Relaxed structures: Im-3m Li(100) on Pm-3m TbHg(100)

9 cells of Li(100) on 8 of TbHg(100), with [010] along [011]; the film is strained by +0.3% and +0.3% in the plane and −0.3% along its normal. The learned potential PET-MAD placed the film on the substrate, for up to three pairs of terminations. DFT then relaxed up to 6 Å on each side of the interface, with the rest of the substrate held and the rest of the film rigid, and the same atoms of each slab alone.

The interface (Hg32Li63Tb32), relaxed in r2SCAN+rVV10:
127
Lattice="7.3893 7.3893 0 -7.3893 7.3893 0 0 0 38.4" pbc="T T F"
Tb 0.001 3.691 6.991
Tb -3.694 7.385 6.991
Tb 0.001 7.385 6.991
Tb 3.696 7.385 6.991
Tb -3.693 11.08 6.991
Tb 0.001 11.08 6.991
Tb 3.696 11.08 6.991
Tb 0.001 14.775 6.991
Hg -1.847 1.851 8.653
Hg 1.847 1.851 8.653
Hg -5.542 5.545 8.653
Hg -1.847 5.545 8.653
Hg 1.847 5.545 8.653
Hg 5.542 5.545 8.653
Hg -1.847 9.24 8.653
Hg 1.847 9.24 8.653
Tb 0.001 3.691 10.63
Tb -3.694 7.386 10.63
Tb 0.001 7.386 10.63
Tb 3.695 7.386 10.63
Tb -3.694 11.081 10.63
Tb 0.001 11.081 10.63
Tb 3.695 11.081 10.63
Tb 0.001 14.775 10.63
Hg -1.847 1.847 12.437
Hg 1.847 1.847 12.437
Hg -5.542 5.542 12.437
Hg -1.847 5.542 12.437
Hg 1.847 5.542 12.437
Hg 5.542 5.542 12.437
Hg -1.847 9.237 12.437
Hg 1.847 9.237 12.437
Tb 0 0 14.284
Tb -3.695 3.695 14.284
Tb 0 3.695 14.284
Tb 3.695 3.695 14.284
Tb -3.695 7.389 14.284
Tb 0 7.389 14.284
Tb 3.695 7.389 14.284
Tb 0 11.084 14.284
Hg -1.863 1.862 16.093
Hg 1.757 5.599 16.091
Hg -5.533 9.143 16.087
Hg -1.853 9.151 16.082
Hg 1.865 9.255 16.097
Hg -1.751 12.985 16.093
Hg -5.492 5.581 16.176
Hg -1.897 5.578 16.173
Tb 3.696 3.718 17.673
Tb 3.701 7.429 17.819
Tb -0.025 3.634 17.867
Tb 0.028 11.026 17.88
Tb -0.049 7.447 18.046
Tb 0.055 0.054 18.064
Tb -3.695 3.737 18.198
Tb -3.684 7.429 18.154
Hg 1.879 5.479 19.409
Hg -1.885 12.863 19.419
Hg 2.059 2.165 19.789
Hg 1.945 9.075 19.823
Hg 5.459 9.1 19.822
Hg -2.052 9.573 19.812
Hg -1.573 5.477 19.876
Hg 1.593 12.876 19.883
Li -0.206 3.354 21.028
Li 3.715 7.247 21.015
Li 0.271 10.741 21.037
Li 3.677 4.12 21.051
Li -3.677 6.305 21.216
Li -6.468 7.838 21.324
Li -0.875 7.835 21.294
Li 1.043 5.935 21.733
Li 3.711 10.642 21.654
Li -0.989 13.321 21.719
Li -3.688 8.806 22.2
Li 1.607 8.609 22.692
Li 5.827 8.614 22.691
Li -1.51 5.335 22.765
Li 1.556 12.731 22.773
Li 1.538 3.271 23.05
Li -1.528 10.657 22.987
Li 3.721 5.729 23.416
Li -6.132 8.079 24.426
Li -1.214 8.087 24.408
Li -3.672 5.847 24.59
Li 1.096 5.854 24.623
Li -1.047 13.232 24.616
Li -1.179 3.291 24.667
Li 3.715 8.363 24.676
Li 1.204 10.678 24.656
Li -3.666 10.594 24.848
Li 1.252 3.306 26.343
Li -1.211 5.769 26.343
Li 3.716 5.769 26.343
Li -3.674 8.232 26.343
Li 1.252 8.232 26.343
Li 6.179 8.232 26.343
Li -1.211 10.695 26.343
Li 3.716 10.695 26.343
Li 1.252 13.158 26.343
Li -1.213 3.308 28.022
Li -3.676 5.771 28.022
Li 1.25 5.771 28.022
Li -6.139 8.234 28.022
Li -1.213 8.234 28.022
Li 3.713 8.234 28.022
Li -3.676 10.697 28.022
Li 1.25 10.697 28.022
Li -1.213 13.16 28.022
Li 1.249 3.313 29.689
Li -1.214 5.776 29.689
Li 3.712 5.776 29.689
Li -3.677 8.239 29.689
Li 1.249 8.239 29.689
Li 6.175 8.239 29.689
Li -1.214 10.702 29.689
Li 3.712 10.702 29.689
Li 1.249 13.165 29.689
Li -1.218 3.315 31.532
Li -3.681 5.778 31.532
Li 1.245 5.778 31.532
Li -6.144 8.241 31.532
Li -1.218 8.241 31.532
Li 3.708 8.241 31.532
Li -3.681 10.704 31.532
Li 1.245 10.704 31.532
Li -1.218 13.167 31.532

The strained slab of Im-3m Li(100) alone (Li63), relaxed in r2SCAN+rVV10:
63
Lattice="7.3893 7.3893 0 -7.3893 7.3893 0 0 0 24" pbc="T T F"
Li -1.198 3.336 6.73
Li -3.661 5.799 6.73
Li 1.265 5.799 6.73
Li -6.124 8.262 6.73
Li -1.198 8.262 6.73
Li 3.728 8.262 6.73
Li -3.661 10.725 6.73
Li 1.265 10.725 6.73
Li -1.198 13.188 6.73
Li 1.266 3.334 8.6
Li -1.197 5.797 8.6
Li 3.729 5.797 8.6
Li -3.66 8.26 8.6
Li 1.266 8.26 8.6
Li 6.192 8.26 8.6
Li -1.197 10.723 8.6
Li 3.729 10.723 8.6
Li 1.266 13.186 8.6
Li -1.195 3.331 10.348
Li -3.658 5.794 10.348
Li 1.268 5.794 10.348
Li -6.121 8.257 10.348
Li -1.195 8.257 10.348
Li 3.731 8.257 10.348
Li -3.658 10.72 10.348
Li 1.268 10.72 10.348
Li -1.195 13.184 10.348
Li 1.27 3.329 12.001
Li -1.193 5.792 12.001
Li 3.733 5.792 12.001
Li -3.657 8.255 12.001
Li 1.27 8.255 12.001
Li 6.196 8.255 12.001
Li -1.193 10.718 12.001
Li 3.733 10.718 12.001
Li 1.27 13.181 12.001
Li -1.196 3.331 13.68
Li -3.659 5.794 13.68
Li 1.267 5.794 13.68
Li -6.122 8.257 13.68
Li -1.196 8.257 13.68
Li 3.73 8.257 13.68
Li -3.659 10.72 13.68
Li 1.267 10.72 13.68
Li -1.196 13.184 13.68
Li 1.266 3.336 15.347
Li -1.197 5.799 15.347
Li 3.729 5.799 15.347
Li -3.66 8.262 15.347
Li 1.266 8.262 15.347
Li 6.192 8.262 15.347
Li -1.197 10.725 15.347
Li 3.729 10.726 15.347
Li 1.266 13.189 15.347
Li -1.201 3.338 17.191
Li -3.664 5.801 17.191
Li 1.262 5.801 17.191
Li -6.127 8.264 17.191
Li -1.201 8.264 17.191
Li 3.726 8.264 17.191
Li -3.664 10.727 17.191
Li 1.262 10.727 17.191
Li -1.201 13.19 17.191

The interface (Hg32Li63Tb32), relaxed in r2SCAN+rVV10:
127
Lattice="7.3893 7.3893 0 -7.3893 7.3893 0 0 0 38.4" pbc="T T F"
Hg -1.849 5.535 6.662
Hg 1.845 5.535 6.662
Hg -5.544 9.229 6.662
Hg -1.849 9.229 6.662
Hg 1.845 9.229 6.662
Hg 5.54 9.229 6.662
Hg -1.849 12.924 6.662
Hg 1.845 12.924 6.662
Tb -0.001 3.689 8.313
Tb -3.695 7.384 8.313
Tb -0.001 7.384 8.313
Tb 3.694 7.384 8.313
Tb -3.695 11.079 8.313
Tb -0.001 11.079 8.313
Tb 3.694 11.079 8.313
Tb -0.001 14.773 8.313
Hg -1.845 1.853 10.194
Hg 1.849 1.853 10.194
Hg -5.54 5.548 10.194
Hg -1.845 5.548 10.194
Hg 1.849 5.548 10.194
Hg 5.544 5.548 10.194
Hg -1.845 9.242 10.194
Hg 1.849 9.242 10.194
Tb 0 0 12.04
Tb -3.695 3.695 12.04
Tb 0 3.695 12.04
Tb 3.695 3.695 12.04
Tb -3.695 7.389 12.04
Tb 0 7.389 12.04
Tb 3.695 7.389 12.04
Tb 0 11.084 12.04
Hg -1.847 1.847 13.887
Hg 1.847 1.847 13.887
Hg -5.542 5.542 13.887
Hg -1.847 5.542 13.887
Hg 1.847 5.542 13.887
Hg 5.542 5.542 13.887
Hg -1.847 9.237 13.887
Hg 1.847 9.237 13.887
Tb -0.003 3.709 15.684
Tb 3.675 3.691 15.681
Tb -3.716 7.393 15.682
Tb 0.019 7.412 15.682
Tb 3.704 7.413 15.685
Tb 0.02 11.068 15.682
Tb 3.703 11.065 15.687
Tb -0.001 14.768 15.686
Hg -1.848 5.603 17.529
Hg -1.854 9.24 17.528
Hg -1.846 12.876 17.527
Hg -1.771 1.851 17.617
Hg 1.78 1.85 17.607
Hg 1.857 5.595 17.556
Hg 1.858 12.882 17.572
Hg 1.858 9.243 17.68
Tb -3.6 3.724 19.245
Tb 3.785 7.368 19.238
Tb 3.646 3.683 19.268
Tb 0.008 3.79 19.273
Tb -3.741 7.415 19.267
Tb -0.032 7.407 19.304
Tb -0.039 11.07 19.305
Tb 0.006 14.691 19.277
Li 1.991 9.242 21.227
Li 1.691 1.852 21.312
Li -1.786 1.854 21.355
Li -2.019 5.829 21.428
Li 2.109 12.567 21.447
Li -2.02 12.665 21.427
Li 2.121 5.935 21.465
Li -2.091 9.245 21.793
Li 0.092 4.394 22.391
Li 0.087 14.101 22.405
Li 0.049 7.422 22.791
Li 0.051 11.075 22.786
Li 3.069 3.761 22.861
Li -4.324 7.338 22.861
Li -2.934 3.837 22.993
Li 4.458 7.275 22.999
Li -0.018 1.864 23.535
Li 2.39 9.253 23.761
Li 2.24 6.461 24.739
Li -2.287 6.641 24.727
Li -2.283 11.872 24.723
Li 2.236 12.049 24.734
Li -4.899 9.25 24.995
Li -0.259 9.255 25.022
Li -0.066 4.358 25.091
Li 4.981 9.255 25.115
Li -0.065 14.157 25.1
Li -0.051 1.866 26.677
Li -2.514 4.329 26.677
Li 2.413 4.329 26.677
Li -4.977 6.792 26.677
Li -0.051 6.792 26.677
Li 4.876 6.792 26.677
Li -2.514 9.255 26.677
Li 2.413 9.255 26.677
Li -0.051 11.719 26.677
Li -0.053 4.332 28.356
Li -2.516 6.795 28.356
Li 2.41 6.795 28.356
Li -4.979 9.258 28.356
Li -0.053 9.258 28.356
Li 4.873 9.258 28.356
Li -2.516 11.721 28.356
Li 2.41 11.721 28.356
Li -0.053 14.184 28.356
Li -0.054 1.874 30.023
Li -2.517 4.337 30.023
Li 2.409 4.337 30.023
Li -4.98 6.8 30.023
Li -0.054 6.8 30.023
Li 4.872 6.8 30.023
Li -2.517 9.263 30.023
Li 2.409 9.263 30.023
Li -0.054 11.726 30.023
Li -0.058 4.338 31.867
Li -2.521 6.802 31.867
Li 2.405 6.802 31.867
Li -4.984 9.265 31.867
Li -0.058 9.265 31.867
Li 4.869 9.265 31.867
Li -2.521 11.728 31.867
Li 2.405 11.728 31.867
Li -0.058 14.191 31.867
